Relaxed structures: C49-TiSi2 on Si(110), with segregated Pd

The contact is strained to fit the semiconductor's face, in one or more orientations, and the learned potential PET-MAD chose the terminations. DFT then relaxed each cell, with the semiconductor's middle held.

A periodic cell with two interfaces (Pd4Si148Ti24), relaxed in r2SCAN:
176
Lattice="7.6929 5.4397 0 -7.6929 5.4397 0 0.0506 5.2945 37.2811" pbc="T T T"
Si -1.923 2.72 0
Si 1.923 2.72 0
Si -3.846 4.08 0
Si 0 4.08 0
Si 3.846 4.08 0
Si -1.923 8.159 0
Si 1.923 8.159 0
Si 0 9.519 0
Si -3.846 5.44 1.923
Si 0 5.44 1.923
Si 3.846 5.44 1.923
Si -5.77 6.8 1.923
Si -1.923 6.8 1.923
Si 1.923 6.8 1.923
Si 5.77 6.8 1.923
Si 0 10.879 1.923
Si -1.923 2.72 3.846
Si 1.923 2.72 3.846
Si -3.846 4.08 3.846
Si 0 4.08 3.846
Si 3.846 4.08 3.846
Si -1.923 8.159 3.846
Si 1.923 8.159 3.846
Si 0 9.519 3.846
Si -1.927 6.776 5.732
Si 0.013 10.899 5.745
Si -3.86 5.434 5.764
Si -0.001 5.427 5.777
Si 3.849 5.439 5.793
Si -5.764 6.824 5.796
Si 1.922 6.785 5.765
Si 5.77 6.808 5.789
Si -1.913 8.173 7.598
Si 0.016 9.503 7.626
Si -1.921 2.723 7.729
Si 1.918 2.75 7.742
Si -3.865 4.065 7.68
Si -0.005 4.096 7.724
Si 3.868 4.074 7.731
Si 1.932 8.114 7.704
Si -3.885 5.518 9.523
Si -1.97 6.812 9.468
Si 0.022 10.885 9.519
Si -0.062 5.422 9.69
Si 3.933 5.361 9.721
Si 1.943 6.723 9.655
Si 5.779 6.837 9.695
Si -5.815 6.851 9.684
Si 0.125 9.234 11.235
Si -1.811 8.028 11.413
Si 3.99 9.633 11.402
Pd 2.253 4.725 11.515
Si 2.18 8.162 11.526
Si 5.714 8.059 11.75
Si -0.224 4.218 11.77
Si -6.364 7.768 11.829
Si -3.068 10.067 12.019
Pd -0.48 6.503 12.726
Si -0.332 10.83 12.802
Si 2.806 6.554 13.257
Si -4.685 8.518 13.354
Si 2.928 10.307 13.38
Ti -2.172 4.613 13.834
Ti 5.405 6.55 13.919
Ti -2.169 8.561 13.958
Ti 1.104 8.543 14.132
Ti -6.445 6.677 14.242
Ti 1.136 4.749 14.255
Si -3.821 6.634 14.738
Si 3.688 8.4 14.751
Si -0.676 2.921 14.945
Si 3.685 4.826 14.906
Si -0.792 6.615 15.053
Si -0.728 10.292 15.11
Si 1.419 6.651 15.946
Si -6.28 8.433 16.034
Si 1.468 10.266 15.997
Si -3.103 4.775 16.333
Si 4.549 6.635 16.392
Si -3.119 8.453 16.381
Ti -0.538 4.789 16.967
Ti -0.528 8.428 16.982
Ti -0.533 12.072 16.998
Ti 2.758 4.812 17.322
Ti -4.882 6.622 17.28
Ti 2.773 8.443 17.293
Si -2.289 6.612 17.906
Si 5.39 8.436 17.908
Si -2.305 10.25 17.934
Si 0.84 6.634 18.263
Si -6.876 8.42 18.309
Si 0.826 10.256 18.285
Si 3.075 6.63 19.137
Si -4.626 8.422 19.127
Si 3.071 10.259 19.119
Si -1.48 4.818 19.465
Si -1.488 8.438 19.493
Si -1.489 12.05 19.487
Ti 1.142 4.81 20.079
Ti 1.12 8.443 20.116
Ti 1.113 12.053 20.152
Ti -3.261 6.65 20.409
Ti 4.439 8.435 20.39
Ti -3.255 10.228 20.423
Si -0.654 6.631 21.01
Si 7.036 8.448 21.009
Si -0.677 10.229 21.085
Si 2.46 6.633 21.437
Si -5.18 8.454 21.438
Si 2.464 10.248 21.421
Si 4.716 6.612 22.256
Si 4.666 10.279 22.254
Si 0.206 4.811 22.532
Si -3.106 8.432 22.537
Si 0.127 12.064 22.638
Si 0.183 8.418 22.657
Ti 2.821 8.43 23.223
Ti -4.896 10.307 23.226
Ti 2.735 12.071 23.222
Ti -1.555 6.58 23.445
Ti 6.062 8.513 23.438
Ti -1.599 10.23 23.671
Si 1.1 10.264 24.044
Si 0.976 6.548 24.199
Si -6.881 8.461 24.195
Si 4.252 6.625 24.556
Si 4.295 10.641 24.618
Si -0.886 4.766 25.287
Si -1.255 12.419 25.444
Si -5.166 7.661 25.621
Si -1.745 8.033 25.592
Si -3.643 9.557 25.571
Si 1.945 8.164 25.793
Pd -6.09 10.134 25.847
Pd 4.336 8.727 25.886
Si 0.017 9.562 25.989
Si 3.985 10.599 27.546
Si -0.07 5.313 27.604
Si 1.964 6.648 27.632
Si -1.92 6.777 27.634
Si -3.758 10.738 27.651
Si 2.089 12.028 27.675
Si -1.861 12.127 27.719
Si 0.082 10.83 27.893
Si 2.008 13.46 29.546
Si 0.047 14.807 29.526
Si -1.879 8.041 29.608
Si 1.997 7.988 29.595
Si -3.792 9.397 29.584
Si 3.912 9.381 29.571
Si -1.873 13.484 29.614
Si 0.084 9.339 29.675
Si 0.06 5.284 31.48
Si -1.871 6.647 31.506
Si 1.985 6.643 31.518
Si -3.788 10.736 31.516
Si 0.064 10.743 31.543
Si 3.886 10.742 31.502
Si -1.865 12.089 31.512
Si 1.973 12.117 31.497
Si -1.873 8.014 33.435
Si 1.974 8.014 33.435
Si -3.796 9.374 33.435
Si 0.051 9.374 33.435
Si 3.897 9.374 33.435
Si -1.873 13.454 33.435
Si 1.974 13.454 33.435
Si 0.051 14.814 33.435
Si 0.051 5.295 35.358
Si -1.873 6.654 35.358
Si 1.974 6.654 35.358
Si -3.796 10.734 35.358
Si 0.051 10.734 35.358
Si 3.897 10.734 35.358
Si -1.873 12.094 35.358
Si 1.974 12.094 35.358
